Relaxed point defects in CoSi (P213)

Each is one defect in a periodic cell, named by the atoms that it adds and removes. Nearby atoms may have rearranged, and its site needn't be the most stable one. Unless it was free, the lattice is the bulk crystal's, which may come from another functional.

Bi in place of one Co atom (BiCo35Si36), relaxed in LDA:
72
Lattice="0 8.7008 4.3504 8.7008 -4.3504 0 4.3504 0 -8.7008" pbc="T T T"
Bi 4.756 0.393 -8.294
Co 12.638 -1.779 -6.964
Si 10.493 -2.604 -6.916
Co 8.305 -1.76 -6.935
Si 6.239 1.899 -6.805
Co 10.441 -0.454 -6.084
Co 6.091 -0.419 -6.107
Si 8.316 0.41 -6.121
Si 12.597 0.351 -6.141
Co 6.063 3.956 -6.042
Si 3.874 0.352 -5.832
Si 4.777 6.62 -4.917
Si 9.111 -1.752 -4.754
Co 11.291 1.705 -4.791
Si 9.066 2.555 -4.793
Co 6.995 6.084 -4.796
Co 11.294 -2.59 -4.742
Co 6.986 1.716 -4.749
Si 4.764 2.569 -4.721
Si 6.939 -0.415 -3.938
Si 11.277 -0.415 -3.935
Co 9.148 0.444 -3.909
Si 10.981 3.785 -3.929
Si 6.93 3.944 -3.924
Co 4.795 4.739 -3.862
Co 9.092 4.822 -3.9
Co 4.824 0.436 -3.843
Co 3.89 7.001 -2.66
Co 8.255 -1.709 -2.624
Si 10.465 1.74 -2.557
Si 1.754 1.777 -2.552
Si 6.122 1.788 -2.564
Co 3.896 2.62 -2.592
Co 8.268 2.637 -2.629
Si 6.128 6.135 -2.588
Si 3.954 0.434 -1.755
Si 8.281 0.458 -1.806
Si 3.953 4.761 -1.753
Si 8.284 4.761 -1.766
Co 6.09 -0.441 -1.713
Co 10.461 -0.405 -1.748
Co 6.078 3.916 -1.74
Co 10.433 3.896 -1.713
Co 7.006 -2.663 -0.463
Si 9.055 -1.494 -0.48
Co 6.979 1.735 -0.453
Si 4.816 -1.788 -0.411
Co 2.59 1.737 -0.407
Si 4.761 2.593 -0.419
Si 9.111 2.588 -0.421
Co 2.645 6.096 -0.448
Co 6.972 6.086 -0.444
Si 4.782 6.926 -0.403
Si 6.902 3.914 0.348
Si 2.866 -0.479 0.363
Si 6.938 -0.406 0.422
Co 4.852 0.473 0.44
Si 2.584 3.973 0.414
Co 4.798 4.805 0.44
Co 9.171 4.803 0.389
Co 9.137 0.497 0.46
Si 2.561 8.291 0.464
Co 8.259 2.6 1.704
Co 3.943 2.654 1.714
Si 1.812 6.121 1.735
Si 6.088 6.158 1.749
Co 3.914 6.996 1.737
Si 6.13 1.774 1.769
Si 8.136 4.779 2.278
Co 6.058 3.918 2.586
Si 3.942 4.78 2.569
Co 1.691 8.239 2.661

Bi in place of one Si atom (BiCo36Si35), relaxed in LDA:
72
Lattice="0 8.7008 4.3504 8.7008 -4.3504 0 4.3504 0 -8.7008" pbc="T T T"
Co 4.726 0.378 -8.327
Co 8.247 -1.722 -6.972
Co 12.499 -1.689 -6.989
Si 10.447 -2.59 -6.926
Bi 6.126 1.775 -6.927
Co 10.438 -0.46 -6.058
Si 3.872 0.334 -6.107
Si 8.371 0.372 -6.063
Si 12.633 0.418 -6.125
Co 6.069 -0.549 -6.036
Co 6.072 4.021 -6.01
Co 11.33 -2.626 -4.805
Si 9.11 -1.781 -4.752
Co 11.322 1.719 -4.8
Co 6.989 6.074 -4.8
Si 4.746 6.915 -4.775
Co 7.044 1.722 -4.678
Si 4.722 2.637 -4.682
Si 9.137 2.587 -4.734
Si 11.265 3.932 -3.952
Si 6.929 -0.418 -3.933
Si 11.28 -0.401 -3.934
Co 9.169 0.439 -3.877
Co 4.804 0.462 -3.914
Si 6.943 3.96 -3.914
Co 4.794 4.817 -3.886
Co 9.153 4.804 -3.889
Co 8.239 -1.724 -2.639
Si 1.76 1.772 -2.604
Si 6.118 1.772 -2.562
Si 10.47 1.766 -2.578
Co 3.895 2.641 -2.611
Co 8.264 2.632 -2.608
Si 6.127 6.101 -2.581
Co 3.888 6.958 -2.637
Si 3.956 0.396 -1.794
Si 8.294 0.411 -1.771
Si 3.951 4.765 -1.769
Si 8.294 4.755 -1.762
Co 6.068 -0.451 -1.727
Co 10.426 -0.456 -1.718
Co 6.08 3.902 -1.719
Co 10.406 3.89 -1.721
Co 2.663 1.713 -0.552
Co 6.953 -2.633 -0.463
Si 9.032 -1.756 -0.477
Co 6.977 1.717 -0.451
Co 2.625 6.1 -0.462
Si 4.763 -1.77 -0.403
Si 4.772 2.581 -0.416
Si 9.103 2.574 -0.403
Co 6.988 6.061 -0.446
Si 4.748 6.922 -0.398
Si 2.596 -0.473 0.333
Si 6.907 -0.395 0.395
Co 9.161 0.439 0.448
Si 6.932 3.941 0.405
Si 2.636 4.023 0.37
Co 4.818 4.818 0.44
Co 9.149 4.8 0.449
Si 2.573 8.299 0.408
Co 4.788 0.453 0.46
Co 8.246 2.617 1.709
Co 4.021 2.692 1.72
Co 3.902 6.982 1.718
Si 6.137 1.764 1.77
Si 1.769 6.136 1.758
Si 6.12 6.122 1.766
Co 6.083 3.911 2.626
Si 8.277 4.746 2.557
Si 3.97 4.785 2.587
Co 1.713 8.24 2.602
